Relaxed crystal structures

Mn3MoO6 (R-3), relaxed in r2SCAN+U:
{"group": "R-3", "cell": {"a": 8.862, "c": 10.383}, "sites": [["Mn", "18f", 0.0393, 0.2688, 0.2093], ["Mo", "3a", 0, 0, 0], ["Mo", "3b", 0, 0, 0.5], ["O", "18f", 0.0237, 0.1932, 0.3991], ["O", "18f", 0.1818, 0.1633, 0.1119]]}

CrMoO4 (Cmmm), relaxed in r2SCAN+U:
{"group": "Cmmm", "cell": {"a": 6.363, "b": 6.484, "c": 3.079}, "sites": [["Cr", "2a", 0, 0, 0], ["Mo", "2c", 0.5, 0, 0.5], ["O", "4h", 0.1997, 0, 0.5], ["O", "4i", 0, 0.3033, 0]]}

CrMoO4 (P-421m), relaxed in r2SCAN+U:
{"group": "P-42_1m", "cell": {"a": 4.547, "c": 6.159}, "sites": [["Cr", "2c", 0, 0.5, 0.1283], ["Mo", "2c", 0, 0.5, 0.6438], ["O", "4e", 0.306, 0.806, 0.12], ["O", "4e", 0.2989, 0.7989, 0.6205]]}

CrMoO4 (C2/m), relaxed in r2SCAN+U:
{"group": "C2/m", "cell": {"a": 12.152, "b": 3.927, "c": 6.454, "beta": 107.05}, "sites": [["Cr", "4i", 0.2074, 0, 0.3204], ["Mo", "4i", 0.1055, 0, 0.7245], ["O", "4i", 0.1444, 0, 0.0078], ["O", "4i", 0.261, 0, 0.649], ["O", "4i", 0.06, 0, 0.3749], ["O", "4i", 0.3681, 0, 0.3025]]}
